Relaxed crystal structures

BaSi4O9 (P-6c2), relaxed in PBEsol:
{"group": "P-6c2", "cell": {"a": 6.499, "c": 9.411}, "sites": [["Ba", "2a", 0, 0, 0], ["Si", "2c", "1/3", "2/3", 0], ["Si", "6k", 0.4535, 0.0319, 0.25], ["O", "6k", 0.4, 0.2564, 0.25], ["O", "12l", 0.1104, 0.437, 0.1065]]}

BaNiSi3O9 (P-6c2), relaxed in r2SCAN:
{"group": "P-6c2", "cell": {"a": 6.532, "c": 9.571}, "sites": [["Ba", "2a", 0, 0, 0], ["Ni", "2c", "1/3", "2/3", 0], ["Si", "6k", 0.4569, 0.0336, 0.25], ["O", "6k", 0.4025, 0.2558, 0.25], ["O", "12l", 0.1028, 0.4292, 0.1084]]}
